Relaxed structures: R-3m Bi(0001) on Pm-3m Cu3Au(111)

4 cells of Bi(0001) on 3 of Cu3Au(111), with [11-20] along [1-21]; the film is strained by +0.9% and +0.9% in the plane and −1.0% along its normal. The learned potential PET-MAD placed the film on the substrate, for up to three pairs of terminations. DFT then relaxed up to 6 Å on each side of the interface, with the rest of the substrate held and the rest of the film rigid, and the same atoms of each slab alone.

The interface (Au18Bi24Cu54), relaxed in r2SCAN+rVV10:
96
Lattice="0 9.1267 0 -7.9039 -4.5633 0 0 0 35.84" pbc="T T F"
Au -5.267 -3.038 6.526
Au -7.902 1.525 6.526
Au -2.633 1.525 6.526
Cu -7.902 -3.092 6.641
Cu -6.542 -0.732 6.642
Cu -3.995 -0.73 6.641
Cu -1.273 -0.732 6.642
Cu -5.267 1.471 6.641
Cu -6.629 3.833 6.641
Cu -3.907 3.831 6.642
Cu -1.36 3.833 6.641
Cu -2.633 6.034 6.641
Cu -6.573 -3.794 8.725
Au -7.902 -1.519 8.742
Cu -5.268 -1.531 8.724
Au -2.633 -1.519 8.742
Cu -6.599 0.772 8.726
Cu -3.938 0.769 8.725
Cu -1.329 0.772 8.726
Cu -7.903 3.032 8.724
Au -5.267 3.044 8.742
Cu -2.634 3.032 8.724
Cu -3.964 5.335 8.726
Cu -1.304 5.333 8.725
Cu -6.584 -2.281 10.863
Cu -3.956 -2.282 10.862
Au -5.269 0.001 10.86
Cu -2.635 0.004 10.863
Au 0.001 0.002 10.86
Cu -6.59 2.281 10.862
Cu -3.95 2.282 10.863
Cu -1.321 2.281 10.862
Cu -5.269 4.567 10.863
Au -2.634 4.565 10.86
Cu 0 4.567 10.863
Cu -1.315 6.845 10.863
Au -5.273 -3.039 13.004
Cu -6.584 -0.754 12.998
Cu -3.951 -0.761 13.002
Cu -1.324 -0.758 12.999
Cu -5.272 1.528 12.994
Au -2.634 1.526 13.007
Cu -0.003 1.517 12.996
Cu -6.59 3.807 13.001
Cu -3.954 3.803 12.997
Cu -1.325 3.809 12.997
Cu -2.636 6.094 13.001
Au -0.002 6.083 13.004
Cu -6.592 -3.801 15.147
Cu -5.271 -1.521 15.143
Cu -6.587 0.761 15.147
Cu -3.969 0.753 15.118
Cu -1.318 0.763 15.148
Au -5.273 3.044 15.134
Cu -2.635 3.049 15.148
Au -0.002 3.044 15.115
Cu -3.937 5.317 15.12
Cu -1.32 5.326 15.144
Cu -0.003 7.622 15.119
Au -2.637 -1.516 15.151
Cu -3.995 -2.296 17.248
Cu -2.639 0.051 17.245
Cu -6.621 2.273 17.237
Cu -3.932 2.273 17.234
Cu -1.372 2.259 17.248
Cu -5.276 4.596 17.233
Cu -0.008 4.628 17.248
Cu -1.288 6.826 17.244
Cu -6.546 -2.301 17.25
Au -5.299 -0.017 17.308
Au -0.008 0.036 17.315
Au -2.614 4.559 17.315
Bi -0.044 3.077 19.638
Bi -3.9 0.868 19.717
Bi -4.127 5.4 19.714
Bi -0.081 7.509 19.726
Bi -6.76 -3.784 21.349
Bi -2.713 -1.468 21.338
Bi -6.533 0.742 21.35
Bi -2.635 3.224 21.354
Bi -5.355 -1.503 23.627
Bi -1.405 0.797 23.627
Bi -5.35 3.066 23.621
Bi -1.389 5.354 23.643
Bi -4.016 0.816 25.254
Bi -0.064 3.098 25.254
Bi -4.016 5.379 25.254
Bi -0.064 7.661 25.254
Bi -6.646 -3.733 27.784
Bi -2.693 -1.451 27.784
Bi -6.646 0.831 27.784
Bi -2.693 3.112 27.784
Bi -5.327 -1.455 29.365
Bi -1.375 0.827 29.365
Bi -5.327 3.108 29.365
Bi -1.375 5.39 29.365

The strained slab of R-3m Bi(0001) alone (Bi24), relaxed in r2SCAN+rVV10:
24
Lattice="0 9.1267 0 -7.9039 -4.5633 0 0 0 23.04" pbc="T T F"
Bi -4.036 0.782 6.629
Bi -0.084 3.064 6.63
Bi -4.036 5.345 6.629
Bi -0.084 7.627 6.629
Bi -6.667 -3.775 8.239
Bi -2.715 -1.493 8.239
Bi -6.667 0.789 8.239
Bi -2.715 3.07 8.239
Bi -5.343 -1.478 10.703
Bi -1.391 0.804 10.703
Bi -5.343 3.086 10.703
Bi -1.391 5.367 10.703
Bi -4.021 0.811 12.293
Bi -0.069 3.092 12.293
Bi -4.021 5.374 12.293
Bi -0.069 7.656 12.293
Bi -6.651 -3.738 14.823
Bi -2.699 -1.456 14.823
Bi -6.651 0.826 14.823
Bi -2.699 3.107 14.823
Bi -5.333 -1.46 16.403
Bi -1.381 0.822 16.403
Bi -5.333 3.103 16.403
Bi -1.381 5.385 16.403
